Relaxed point defects in Co2AlSi2 (P-3m1)

Each is one defect in a periodic cell, named by the atoms that it adds and removes. Nearby atoms may have rearranged, and its site needn't be the most stable one. Unless it was free, the lattice is the bulk crystal's, which may come from another functional.

Cu in place of one Co atom (Al14Co27CuSi28), relaxed in r2SCAN:
70
Lattice="3.8935 0 -9.1666 7.7871 6.7438 0 1.9468 -10.1157 0" pbc="T T T"
Al 9.738 3.374 -9.149
Cu 5.844 -7.866 -8.418
Co 7.784 -4.499 -8.423
Co 11.686 -4.485 -8.422
Co 5.841 -1.113 -8.423
Co 9.745 -1.125 -8.424
Co 7.78 2.247 -8.42
Co 11.692 2.243 -8.421
Si 9.734 -5.619 -7.569
Si 11.569 -2.312 -7.551
Si 3.897 -2.242 -7.57
Si 7.789 -2.247 -7.574
Si 9.741 1.125 -7.571
Si 5.844 -5.484 -7.549
Si 5.958 1.059 -7.547
Si 3.876 -4.485 -6.17
Si 7.812 -4.483 -6.171
Si 5.843 -1.146 -6.17
Si 9.718 -1.109 -6.176
Si 7.809 2.263 -6.169
Si 9.74 5.601 -6.17
Si 5.844 -7.866 -6.12
Co 5.845 -5.63 -5.328
Co 3.897 -2.249 -5.322
Co 7.789 -2.247 -5.329
Co 11.697 -2.241 -5.332
Co 5.833 1.132 -5.327
Co 9.736 1.13 -5.325
Co 7.794 4.498 -5.323
Al 3.895 -6.74 -4.576
Al 5.844 -3.375 -4.58
Al 9.742 -3.367 -4.58
Al 3.898 -0.001 -4.575
Al 7.786 0.004 -4.58
Al 5.846 3.375 -4.572
Al 9.737 3.375 -4.568
Co 9.738 -1.122 -3.858
Co 5.84 -7.867 -3.816
Co 3.897 -4.497 -3.836
Co 7.79 -4.49 -3.84
Co 1.95 -1.116 -3.835
Co 5.846 -1.123 -3.837
Co 7.792 2.246 -3.837
Si 3.898 -8.99 -2.98
Si 5.844 -5.616 -2.986
Si 3.899 -2.246 -2.989
Si 7.789 -2.248 -2.985
Si 5.846 1.125 -2.986
Si 9.735 1.127 -2.982
Si 7.788 4.5 -2.988
Si 3.904 -4.486 -1.596
Si 7.791 -4.505 -1.597
Si 1.955 -1.131 -1.596
Si 5.834 -1.121 -1.597
Si 9.737 -1.123 -1.635
Si 3.907 2.256 -1.586
Si 7.78 2.255 -1.596
Co 1.951 -5.644 -0.717
Co 5.864 -5.604 -0.74
Co 3.897 -2.246 -0.742
Co 7.814 -2.232 -0.717
Co 1.926 1.138 -0.712
Co 5.825 1.135 -0.74
Co 7.791 4.475 -0.744
Al 3.932 -6.722 -0.072
Al 7.757 0.022 -0.072
Al 7.789 6.705 -0.072
Al 1.953 -3.364 -0.016
Al 5.838 -3.37 -0.015
Al 3.901 -0.003 -0.015

Cu in place of one Al atom (Al13Co28CuSi28), relaxed in r2SCAN:
70
Lattice="3.8935 0 -9.1666 7.7871 6.7438 0 1.9468 -10.1157 0" pbc="T T T"
Al 7.793 -6.738 -9.164
Al 5.846 -3.374 -9.163
Al 9.733 -3.369 -9.163
Cu 3.897 0.002 -9.165
Co 5.843 -7.86 -8.423
Co 7.79 -4.494 -8.42
Co 11.68 -4.496 -8.422
Co 5.847 -1.125 -8.423
Co 9.736 -1.122 -8.422
Co 7.791 2.25 -8.422
Co 11.684 2.249 -8.421
Si 5.843 -5.628 -7.572
Si 9.747 -5.614 -7.572
Si 11.712 -2.261 -7.579
Si 3.896 -2.215 -7.579
Si 7.782 -2.24 -7.572
Si 5.816 1.11 -7.58
Si 9.737 1.127 -7.57
Si 5.844 -7.857 -6.176
Si 3.897 -4.486 -6.181
Si 7.79 -4.494 -6.179
Si 5.851 -1.127 -6.177
Si 9.745 -1.127 -6.181
Si 7.784 2.246 -6.183
Si 9.73 5.617 -6.175
Co 5.846 -5.613 -5.32
Co 3.897 -2.241 -5.326
Co 7.795 -2.248 -5.321
Co 11.688 -2.248 -5.328
Co 5.841 1.123 -5.328
Co 9.738 1.125 -5.322
Co 7.788 4.496 -5.321
Al 3.899 -6.74 -4.582
Al 5.844 -3.367 -4.578
Al 9.739 -3.371 -4.582
Al 3.896 0.003 -4.582
Al 7.792 -0.001 -4.586
Al 5.844 3.374 -4.582
Al 9.736 3.373 -4.582
Co 5.847 -7.864 -3.842
Co 3.897 -4.492 -3.842
Co 7.795 -4.491 -3.837
Co 1.947 -1.12 -3.836
Co 5.84 -1.119 -3.842
Co 9.738 -1.127 -3.838
Co 7.789 2.245 -3.844
Si 3.905 -8.984 -2.989
Si 5.851 -5.613 -2.982
Si 3.89 -2.241 -2.983
Si 7.784 -2.24 -2.987
Si 5.845 1.127 -2.986
Si 9.738 1.119 -2.983
Si 7.792 4.489 -2.987
Si 3.896 -4.494 -1.595
Si 7.817 -4.479 -1.584
Si 9.738 -1.153 -1.585
Si 1.923 -1.107 -1.585
Si 5.852 -1.128 -1.592
Si 3.887 2.246 -1.592
Si 7.791 2.259 -1.593
Co 1.95 -5.618 -0.743
Co 5.844 -5.618 -0.742
Co 3.897 -2.247 -0.743
Co 7.787 -2.244 -0.741
Co 1.954 1.128 -0.742
Co 5.844 1.126 -0.744
Co 7.791 4.492 -0.741
Al 3.901 0.002 0
Al 7.788 0.006 0
Al 5.841 3.37 -0.001

Cu in place of one Si atom (Al14Co28CuSi27), relaxed in r2SCAN:
70
Lattice="3.8935 0 -9.1666 7.7871 6.7438 0 1.9468 -10.1157 0" pbc="T T T"
Al 9.734 3.372 -9.16
Al 5.84 -3.375 -9.148
Al 9.736 -3.369 -9.145
Al 7.785 0.002 -9.144
Co 5.839 -7.869 -8.561
Co 7.789 -4.498 -8.422
Co 11.685 -4.497 -8.423
Co 5.836 -1.127 -8.422
Co 9.735 -1.12 -8.423
Co 11.678 2.246 -8.423
Co 7.786 2.251 -8.423
Si 5.839 -5.682 -7.556
Si 9.73 -5.622 -7.564
Si 3.893 -2.242 -7.566
Si 7.786 -2.249 -7.565
Si 11.736 -2.218 -7.557
Si 9.742 1.123 -7.564
Si 5.785 1.155 -7.554
Cu 5.84 -7.867 -6.212
Si 3.906 -4.476 -6.178
Si 7.775 -4.486 -6.178
Si 5.854 -1.119 -6.178
Si 9.731 -1.14 -6.18
Si 7.798 2.228 -6.178
Si 9.711 5.62 -6.178
Co 5.84 -5.53 -5.3
Co 11.605 -2.292 -5.301
Co 3.888 -2.231 -5.321
Co 7.787 -2.247 -5.317
Co 5.917 1.08 -5.3
Co 9.752 1.12 -5.32
Co 7.775 4.483 -5.321
Al 3.937 -6.766 -4.662
Al 7.746 -6.769 -4.664
Al 3.892 0.048 -4.663
Al 9.718 -3.389 -4.561
Al 5.835 -3.349 -4.56
Al 7.808 -0.006 -4.56
Al 9.734 3.372 -4.581
Co 5.842 -7.866 -3.789
Co 3.891 -4.499 -3.836
Co 7.785 -4.508 -3.836
Co 1.954 -1.128 -3.837
Co 5.831 -1.116 -3.835
Co 9.744 -1.122 -3.841
Co 7.783 2.255 -3.838
Si 3.907 -8.994 -2.984
Si 5.837 -5.627 -2.979
Si 7.782 -2.251 -2.987
Si 3.89 -2.237 -2.986
Si 5.836 1.13 -2.979
Si 9.746 1.129 -2.991
Si 7.78 4.488 -2.987
Si 3.894 -4.485 -1.593
Si 7.779 -4.5 -1.594
Si 1.948 -1.129 -1.594
Si 5.833 -1.125 -1.592
Si 9.738 -1.125 -1.621
Si 3.897 2.244 -1.581
Si 7.792 2.25 -1.595
Co 1.949 -5.601 -0.748
Co 5.842 -5.613 -0.732
Co 7.77 -2.257 -0.749
Co 3.893 -2.246 -0.734
Co 1.96 1.111 -0.741
Co 5.842 1.124 -0.732
Co 7.786 4.491 -0.74
Al 3.899 -6.741 -0.009
Al 7.784 0.003 -0.011
Al 7.785 6.735 -0.012

Ga in place of one Co atom (Al14Co27GaSi28), relaxed in r2SCAN:
70
Lattice="3.8935 0 -9.1666 7.7871 6.7438 0 1.9468 -10.1157 0" pbc="T T T"
Al 9.734 3.372 -9.141
Ga 5.841 -7.868 -8.421
Co 7.784 -4.491 -8.427
Co 11.677 -4.489 -8.422
Co 5.844 -1.124 -8.425
Co 9.732 -1.13 -8.431
Co 7.782 2.241 -8.417
Co 11.691 2.249 -8.422
Si 9.728 -5.622 -7.569
Si 7.784 -2.25 -7.58
Si 3.893 -2.242 -7.571
Si 9.74 1.123 -7.572
Si 5.844 -5.353 -7.521
Si 11.451 -2.379 -7.526
Si 6.067 0.987 -7.517
Si 3.851 -4.482 -6.163
Si 7.833 -4.476 -6.166
Si 5.835 -1.175 -6.165
Si 9.694 -1.092 -6.181
Si 7.822 2.278 -6.161
Si 9.745 5.581 -6.163
Si 5.841 -7.869 -6.053
Co 5.843 -5.636 -5.332
Co 3.892 -2.255 -5.319
Co 7.782 -2.25 -5.333
Co 11.698 -2.243 -5.339
Co 5.825 1.132 -5.329
Co 9.729 1.134 -5.327
Co 7.794 4.497 -5.32
Al 3.889 -6.74 -4.578
Al 5.839 -3.382 -4.579
Al 9.74 -3.366 -4.582
Al 3.896 -0.008 -4.574
Al 7.78 0.002 -4.581
Al 5.846 3.374 -4.568
Al 9.734 3.376 -4.554
Co 9.737 -1.124 -3.886
Co 5.83 -7.872 -3.791
Co 3.89 -4.503 -3.831
Co 7.788 -4.488 -3.838
Co 1.946 -1.109 -3.83
Co 5.848 -1.128 -3.835
Co 7.791 2.238 -3.834
Si 3.899 -8.996 -2.971
Si 5.842 -5.617 -2.99
Si 7.778 -2.255 -2.983
Si 3.896 -2.248 -2.996
Si 5.842 1.121 -2.989
Si 9.731 1.131 -2.977
Si 7.783 4.498 -2.994
Si 9.734 -1.125 -1.708
Si 3.909 -4.476 -1.599
Si 7.79 -4.52 -1.603
Si 1.958 -1.145 -1.599
Si 5.816 -1.121 -1.602
Si 3.913 2.263 -1.58
Si 7.764 2.258 -1.601
Co 3.893 -2.247 -0.753
Co 7.792 4.445 -0.754
Co 1.947 -5.703 -0.675
Co 5.882 -5.588 -0.746
Co 7.858 -2.206 -0.678
Co 5.796 1.144 -0.746
Co 1.87 1.166 -0.666
Al 3.987 -6.687 -0.128
Al 7.694 0.054 -0.131
Al 7.786 6.633 -0.13
Al 1.954 -3.372 -0.048
Al 5.837 -3.365 -0.047
Al 3.888 -0.006 -0.046

Ga in place of one Al atom (Al13Co28GaSi28), relaxed in r2SCAN:
70
Lattice="3.8935 0 -9.1666 7.7871 6.7438 0 1.9468 -10.1157 0" pbc="T T T"
Al 7.79 -6.741 -9.164
Al 5.844 -3.37 -9.164
Al 9.737 -3.371 -9.164
Co 5.843 -7.871 -8.423
Co 7.79 -4.494 -8.424
Co 11.689 -4.491 -8.424
Co 5.839 -1.119 -8.423
Co 9.737 -1.123 -8.423
Co 7.79 2.251 -8.423
Co 11.685 2.25 -8.423
Si 5.846 -5.622 -7.571
Si 9.741 -5.614 -7.571
Si 3.898 -2.269 -7.56
Si 7.786 -2.245 -7.571
Si 11.664 -2.233 -7.561
Si 5.865 1.138 -7.56
Si 9.737 1.127 -7.571
Si 5.843 -7.868 -6.176
Si 3.898 -4.5 -6.176
Si 7.79 -4.495 -6.18
Si 5.843 -1.122 -6.176
Si 9.732 -1.12 -6.177
Si 7.795 2.253 -6.176
Si 9.739 5.622 -6.177
Co 5.843 -5.62 -5.325
Co 3.898 -2.246 -5.321
Co 7.79 -2.244 -5.325
Co 11.686 -2.247 -5.322
Co 5.844 1.126 -5.32
Co 9.738 1.127 -5.325
Co 7.792 4.498 -5.326
Al 3.896 -6.743 -4.582
Al 5.844 -3.371 -4.584
Al 9.737 -3.369 -4.584
Al 3.898 0.002 -4.58
Al 7.79 0.003 -4.58
Al 5.844 3.374 -4.582
Al 9.739 3.375 -4.582
Co 5.843 -7.866 -3.838
Co 3.897 -4.495 -3.839
Co 7.791 -4.493 -3.845
Co 1.949 -1.121 -3.842
Co 5.845 -1.123 -3.838
Co 9.737 -1.122 -3.843
Co 7.792 2.252 -3.839
Si 3.896 -8.989 -2.986
Si 5.84 -5.621 -2.988
Si 3.903 -2.248 -2.987
Si 7.791 -2.245 -2.988
Si 5.845 1.127 -2.984
Si 9.737 1.132 -2.988
Si 7.791 4.5 -2.988
Si 3.896 -4.495 -1.593
Si 7.77 -4.507 -1.605
Si 1.971 -1.135 -1.603
Si 5.848 -1.124 -1.593
Si 9.736 -1.099 -1.603
Si 3.894 2.246 -1.592
Si 7.789 2.254 -1.593
Co 1.949 -5.618 -0.741
Co 5.845 -5.619 -0.741
Co 7.795 -2.25 -0.742
Co 3.898 -2.246 -0.74
Co 1.946 1.123 -0.74
Co 5.844 1.126 -0.74
Co 7.79 4.503 -0.741
Ga 0.003 0.002 0.001
Al 3.898 0.003 0
Al 7.79 0.002 0
Al 5.844 3.373 0

Ga in place of one Si atom (Al14Co28GaSi27), relaxed in r2SCAN:
70
Lattice="3.8935 0 -9.1666 7.7871 6.7438 0 1.9468 -10.1157 0" pbc="T T T"
Al 9.736 -3.37 -9.164
Al 7.792 0.002 -9.165
Co 5.843 -7.866 -8.517
Co 7.792 -4.492 -8.424
Co 11.683 -4.496 -8.424
Co 5.844 -1.124 -8.423
Co 9.735 -1.121 -8.424
Co 7.793 2.25 -8.424
Co 11.683 2.252 -8.424
Si 5.844 -5.611 -7.576
Si 9.735 -5.619 -7.567
Si 3.897 -2.242 -7.567
Si 7.791 -2.245 -7.567
Si 11.68 -2.249 -7.576
Si 5.849 1.123 -7.575
Si 9.742 1.126 -7.567
Ga 5.843 -7.866 -6.206
Si 3.904 -4.488 -6.177
Si 7.784 -4.493 -6.176
Si 5.847 -1.119 -6.176
Si 9.739 -1.129 -6.178
Si 7.792 2.241 -6.176
Si 9.729 5.624 -6.176
Co 5.845 -5.556 -5.309
Co 11.631 -2.277 -5.309
Co 3.894 -2.237 -5.323
Co 7.791 -2.246 -5.321
Co 5.898 1.095 -5.309
Co 9.747 1.125 -5.323
Co 7.785 4.49 -5.323
Al 3.907 -6.746 -4.58
Al 5.842 -3.354 -4.57
Al 9.725 -3.381 -4.572
Al 3.896 0.013 -4.58
Al 7.805 -0.003 -4.571
Al 5.835 3.368 -4.58
Al 9.737 3.374 -4.585
Co 5.845 -7.864 -3.809
Co 3.894 -4.489 -3.837
Co 7.791 -4.495 -3.835
Co 1.949 -1.129 -3.837
Co 5.842 -1.121 -3.835
Co 9.738 -1.122 -3.84
Co 7.795 2.253 -3.837
Si 3.902 -8.992 -2.987
Si 5.843 -5.617 -2.982
Si 3.894 -2.243 -2.984
Si 7.788 -2.247 -2.987
Si 5.845 1.128 -2.982
Si 9.742 1.132 -2.989
Si 7.791 4.495 -2.984
Si 3.896 -4.49 -1.594
Si 7.787 -4.496 -1.593
Si 1.95 -1.124 -1.594
Si 5.841 -1.124 -1.593
Si 9.738 -1.123 -1.612
Si 3.898 2.247 -1.588
Si 7.793 2.251 -1.594
Co 1.951 -5.605 -0.749
Co 5.842 -5.617 -0.736
Co 7.779 -2.253 -0.749
Co 3.897 -2.246 -0.737
Co 1.96 1.117 -0.747
Co 5.848 1.125 -0.736
Co 7.789 4.498 -0.738
Al 3.899 -6.741 0
Al 1.95 -3.369 0.001
Al 0.002 -0.001 0
Al 7.79 0.003 0
Al 5.844 3.374 0.001

Ca in place of one Co atom (Al14CaCo27Si28), relaxed in r2SCAN:
70
Lattice="3.8935 0 -9.1666 7.7871 6.7438 0 1.9468 -10.1157 0" pbc="T T T"
Al 9.743 3.377 -9.136
Co 7.78 -4.501 -8.436
Co 11.7 -4.473 -8.43
Co 5.836 -1.108 -8.435
Co 9.764 -1.126 -8.431
Co 11.699 2.234 -8.43
Co 7.771 2.251 -8.395
Ca 5.833 -7.873 -8.096
Si 9.725 -5.622 -7.575
Si 3.896 -2.229 -7.592
Si 7.792 -2.247 -7.596
Si 9.764 1.118 -7.571
Si 5.848 -5.162 -7.527
Si 11.285 -2.477 -7.518
Si 6.23 0.894 -7.507
Si 3.828 -4.47 -6.168
Si 7.869 -4.466 -6.172
Si 5.829 -1.206 -6.171
Si 9.676 -1.067 -6.164
Si 7.85 2.298 -6.153
Si 9.752 5.547 -6.167
Si 5.844 -7.866 -5.689
Co 5.845 -5.661 -5.366
Co 11.72 -2.225 -5.358
Co 5.802 1.143 -5.352
Co 3.893 -2.258 -5.337
Co 7.79 -2.245 -5.345
Co 9.732 1.132 -5.321
Co 7.801 4.502 -5.328
Al 5.848 -3.38 -4.586
Al 9.744 -3.36 -4.578
Al 7.781 0.001 -4.575
Al 3.874 -6.73 -4.517
Al 3.894 -0.023 -4.525
Al 5.863 3.384 -4.522
Al 9.736 3.374 -4.544
Co 3.911 -4.489 -3.854
Co 7.783 -4.494 -3.866
Co 1.943 -1.113 -3.852
Co 5.845 -1.117 -3.86
Co 7.783 2.235 -3.852
Co 9.74 -1.132 -3.846
Co 5.831 -7.864 -3.63
Si 3.881 -9.003 -2.955
Si 5.839 -5.591 -2.974
Si 3.904 -2.252 -3.014
Si 7.781 -2.259 -3.003
Si 5.869 1.108 -2.969
Si 9.722 1.137 -2.989
Si 7.79 4.513 -3.005
Si 3.894 -4.455 -1.623
Si 7.759 -4.528 -1.626
Si 1.991 -1.138 -1.622
Si 5.812 -1.148 -1.626
Si 9.737 -1.122 -1.626
Si 7.772 2.296 -1.62
Si 3.956 2.244 -1.498
Co 3.897 -2.242 -0.769
Co 7.783 4.457 -0.77
Co 1.955 -5.605 -0.729
Co 5.883 -5.59 -0.728
Co 7.779 -2.251 -0.734
Co 1.946 1.118 -0.68
Co 5.827 1.144 -0.722
Al 3.97 -6.692 -0.285
Al 9.73 -3.464 -0.308
Al 7.725 0.044 -0.313
Al 5.809 -3.381 -0.092
Al 1.951 -3.329 -0.096
Al 3.934 -0.023 -0.073

Ca in place of one Al atom (Al13CaCo28Si28), relaxed in r2SCAN:
70
Lattice="3.8935 0 -9.1666 7.7871 6.7438 0 1.9468 -10.1157 0" pbc="T T T"
Al 7.791 -6.729 -9.159
Al 5.856 -3.377 -9.161
Al 9.726 -3.376 -9.158
Ca 3.897 0.002 -9.162
Co 5.84 -7.749 -8.395
Co 11.584 -4.555 -8.394
Co 7.791 -4.493 -8.422
Co 5.948 -1.179 -8.396
Co 9.711 -1.11 -8.414
Co 11.686 2.222 -8.416
Co 7.814 2.267 -8.416
Si 5.846 -5.597 -7.558
Si 9.721 -5.626 -7.555
Si 3.895 -2.342 -7.559
Si 7.807 -2.257 -7.555
Si 11.602 -2.196 -7.556
Si 9.738 1.127 -7.566
Si 5.928 1.174 -7.562
Si 5.845 -7.867 -6.179
Si 3.897 -4.511 -6.17
Si 7.79 -4.495 -6.17
Si 5.841 -1.119 -6.18
Si 9.722 -1.115 -6.168
Si 7.804 2.256 -6.172
Si 9.739 5.621 -6.176
Co 5.843 -5.609 -5.315
Co 3.899 -2.251 -5.325
Co 7.8 -2.252 -5.307
Co 11.679 -2.244 -5.317
Co 5.847 1.128 -5.328
Co 9.738 1.126 -5.322
Co 7.784 4.494 -5.308
Al 3.896 -6.743 -4.582
Al 5.846 -3.368 -4.583
Al 9.739 -3.372 -4.574
Al 3.896 0.004 -4.589
Al 7.789 0 -4.58
Al 5.844 3.374 -4.583
Al 9.738 3.375 -4.582
Co 5.85 -7.862 -3.856
Co 5.835 -1.116 -3.857
Co 3.897 -4.495 -3.843
Co 7.788 -4.496 -3.835
Co 1.955 -1.124 -3.848
Co 9.736 -1.117 -3.84
Co 7.791 2.241 -3.849
Si 3.896 -8.989 -2.988
Si 5.83 -5.623 -2.993
Si 3.912 -2.253 -2.996
Si 7.794 -2.248 -2.984
Si 5.844 1.127 -2.993
Si 9.738 1.143 -2.994
Si 7.791 4.499 -2.984
Si 3.896 -4.495 -1.598
Si 7.707 -4.541 -1.602
Si 2.031 -1.171 -1.608
Si 5.828 -1.111 -1.609
Si 9.738 -1.028 -1.604
Si 7.789 2.23 -1.606
Si 3.914 2.258 -1.609
Co 3.923 -2.258 -0.751
Co 7.687 -2.189 -0.768
Co 2.05 1.186 -0.77
Co 7.796 4.382 -0.769
Co 1.948 -5.591 -0.749
Co 5.821 -5.634 -0.749
Co 5.843 1.125 -0.742
Al 3.909 0.008 -0.006
Al 7.778 0.009 -0.005
Al 5.845 3.361 -0.006

Ca in place of one Si atom (Al14CaCo28Si27), relaxed in r2SCAN:
70
Lattice="3.8935 0 -9.1666 7.7871 6.7438 0 1.9468 -10.1157 0" pbc="T T T"
Al 7.8 -6.739 -9.131
Al 3.894 -0.011 -9.134
Al 11.68 0.008 -9.133
Co 5.845 -7.869 -8.662
Co 7.803 -4.468 -8.429
Co 11.662 -4.518 -8.427
Co 5.86 -1.147 -8.43
Co 9.71 -1.124 -8.43
Co 7.822 2.243 -8.425
Co 11.676 2.282 -8.427
Si 9.734 -5.624 -7.562
Si 5.845 -5.369 -7.581
Si 11.477 -2.367 -7.583
Si 3.892 -2.239 -7.565
Si 7.79 -2.247 -7.572
Si 6.054 1.001 -7.58
Si 9.749 1.128 -7.565
Ca 5.847 -7.863 -6.4
Si 3.884 -4.484 -6.166
Si 7.805 -4.487 -6.166
Si 5.84 -1.142 -6.168
Si 9.723 -1.112 -6.175
Si 7.804 2.257 -6.165
Si 9.735 5.606 -6.167
Co 5.845 -5.485 -5.304
Co 11.573 -2.314 -5.309
Co 3.889 -2.235 -5.317
Co 7.786 -2.248 -5.319
Co 5.959 1.06 -5.304
Co 9.75 1.131 -5.32
Co 7.782 4.485 -5.315
Al 9.737 3.375 -4.57
Al 3.904 -6.741 -4.53
Al 9.707 -3.392 -4.548
Al 5.839 -3.334 -4.541
Al 3.895 0.007 -4.529
Al 7.822 -0.012 -4.545
Al 5.841 3.37 -4.523
Co 9.735 -1.127 -3.853
Co 5.844 -7.865 -3.755
Co 3.889 -4.482 -3.828
Co 7.787 -4.489 -3.82
Co 1.939 -1.135 -3.828
Co 5.85 -1.119 -3.825
Co 7.807 2.249 -3.824
Si 3.901 -8.995 -2.987
Si 5.842 -5.614 -2.978
Si 3.89 -2.243 -2.983
Si 7.788 -2.248 -2.981
Si 5.846 1.128 -2.978
Si 9.742 1.136 -2.983
Si 7.792 4.491 -2.977
Si 9.738 -1.122 -1.658
Si 3.893 -4.498 -1.595
Si 7.791 -4.498 -1.588
Si 1.942 -1.117 -1.595
Si 5.851 -1.121 -1.594
Si 7.791 2.247 -1.59
Si 3.897 2.251 -1.567
Co 3.897 -2.245 -0.752
Co 1.953 -5.611 -0.74
Co 5.832 -5.623 -0.731
Co 7.783 -2.25 -0.74
Co 1.954 1.116 -0.737
Co 5.864 1.121 -0.73
Co 7.786 4.51 -0.735
Al 1.951 -3.357 -0.06
Al 5.832 -3.375 -0.057
Al 3.909 -0.005 -0.055
Al 5.844 3.374 -0.018

Zn in place of one Co atom (Al14Co27Si28Zn), relaxed in r2SCAN:
70
Lattice="3.8935 0 -9.1666 7.7871 6.7438 0 1.9468 -10.1157 0" pbc="T T T"
Al 9.734 3.372 -9.143
Zn 5.841 -7.868 -8.418
Co 7.782 -4.498 -8.425
Co 11.681 -4.487 -8.423
Co 5.839 -1.119 -8.424
Co 9.739 -1.128 -8.427
Co 7.778 2.244 -8.418
Co 11.69 2.243 -8.422
Si 9.728 -5.622 -7.57
Si 3.892 -2.242 -7.572
Si 7.785 -2.249 -7.577
Si 9.74 1.122 -7.572
Si 5.842 -5.41 -7.534
Si 11.499 -2.352 -7.537
Si 6.019 1.017 -7.531
Si 3.861 -4.484 -6.167
Si 7.821 -4.48 -6.168
Si 5.837 -1.162 -6.168
Si 9.704 -1.101 -6.177
Si 7.815 2.269 -6.165
Si 9.74 5.589 -6.166
Si 5.841 -7.868 -6.076
Co 5.843 -5.633 -5.329
Co 3.892 -2.253 -5.321
Co 7.784 -2.249 -5.332
Co 11.695 -2.243 -5.334
Co 5.828 1.131 -5.327
Co 9.731 1.131 -5.327
Co 7.792 4.496 -5.322
Al 3.89 -6.741 -4.576
Al 5.84 -3.38 -4.58
Al 9.739 -3.368 -4.581
Al 3.895 -0.006 -4.573
Al 7.781 0.001 -4.58
Al 5.845 3.374 -4.569
Al 9.734 3.374 -4.561
Co 9.735 -1.124 -3.871
Co 5.833 -7.87 -3.801
Co 3.892 -4.5 -3.834
Co 7.788 -4.49 -3.84
Co 1.946 -1.114 -3.833
Co 5.845 -1.126 -3.836
Co 7.789 2.241 -3.836
Si 3.896 -8.995 -2.975
Si 5.841 -5.617 -2.988
Si 7.781 -2.253 -2.985
Si 3.896 -2.248 -2.994
Si 5.843 1.121 -2.987
Si 9.731 1.128 -2.981
Si 7.784 4.498 -2.993
Si 9.734 -1.125 -1.673
Si 3.904 -4.479 -1.598
Si 7.787 -4.514 -1.601
Si 1.957 -1.14 -1.598
Si 5.822 -1.124 -1.6
Si 3.91 2.257 -1.583
Si 7.771 2.257 -1.6
Co 1.948 -5.671 -0.697
Co 5.873 -5.596 -0.743
Co 3.893 -2.247 -0.748
Co 7.831 -2.221 -0.699
Co 1.899 1.149 -0.69
Co 5.807 1.14 -0.743
Co 7.789 4.457 -0.75
Al 3.962 -6.703 -0.116
Al 7.72 0.039 -0.118
Al 7.785 6.664 -0.117
Al 1.951 -3.367 -0.032
Al 5.834 -3.369 -0.032
Al 3.894 -0.006 -0.03

Zn in place of one Al atom (Al13Co28Si28Zn), relaxed in r2SCAN:
70
Lattice="3.8935 0 -9.1666 7.7871 6.7438 0 1.9468 -10.1157 0" pbc="T T T"
Al 7.792 -6.738 -9.164
Al 5.846 -3.373 -9.163
Al 9.734 -3.37 -9.163
Zn 3.897 0.002 -9.165
Co 5.843 -7.855 -8.421
Co 7.791 -4.494 -8.422
Co 11.675 -4.499 -8.421
Co 5.853 -1.128 -8.421
Co 9.735 -1.121 -8.421
Co 11.684 2.248 -8.421
Co 7.792 2.252 -8.421
Si 5.844 -5.626 -7.571
Si 9.745 -5.613 -7.571
Si 3.898 -2.247 -7.571
Si 7.784 -2.242 -7.571
Si 11.684 -2.244 -7.571
Si 5.845 1.127 -7.571
Si 9.737 1.127 -7.57
Si 5.843 -7.864 -6.177
Si 3.897 -4.494 -6.178
Si 7.789 -4.495 -6.179
Si 5.845 -1.124 -6.177
Si 9.737 -1.124 -6.178
Si 7.79 2.25 -6.179
Si 9.735 5.62 -6.177
Co 5.844 -5.616 -5.322
Co 3.897 -2.244 -5.323
Co 7.793 -2.247 -5.322
Co 11.686 -2.247 -5.324
Co 5.843 1.125 -5.324
Co 9.738 1.126 -5.323
Co 7.789 4.497 -5.322
Al 3.898 -6.742 -4.582
Al 5.844 -3.369 -4.581
Al 9.738 -3.37 -4.582
Al 3.896 0.003 -4.582
Al 7.791 0.001 -4.583
Al 5.844 3.374 -4.582
Al 9.737 3.374 -4.582
Co 5.846 -7.865 -3.842
Co 3.897 -4.494 -3.841
Co 7.792 -4.493 -3.841
Co 1.948 -1.121 -3.84
Co 5.842 -1.12 -3.842
Co 9.738 -1.123 -3.84
Co 7.791 2.248 -3.842
Si 3.899 -8.988 -2.987
Si 5.845 -5.618 -2.986
Si 3.897 -2.245 -2.986
Si 7.789 -2.244 -2.987
Si 5.845 1.127 -2.986
Si 9.737 1.126 -2.986
Si 7.791 4.496 -2.987
Si 3.896 -4.494 -1.594
Si 7.789 -4.495 -1.593
Si 1.952 -1.124 -1.593
Si 5.851 -1.127 -1.593
Si 9.737 -1.121 -1.593
Si 3.889 2.245 -1.593
Si 7.79 2.258 -1.593
Co 1.95 -5.616 -0.743
Co 5.843 -5.619 -0.743
Co 3.899 -2.247 -0.743
Co 7.782 -2.241 -0.743
Co 1.96 1.131 -0.743
Co 5.844 1.126 -0.742
Co 7.791 4.487 -0.743
Al 3.901 0.002 -0.001
Al 7.788 0.005 -0.001
Al 5.842 3.371 0
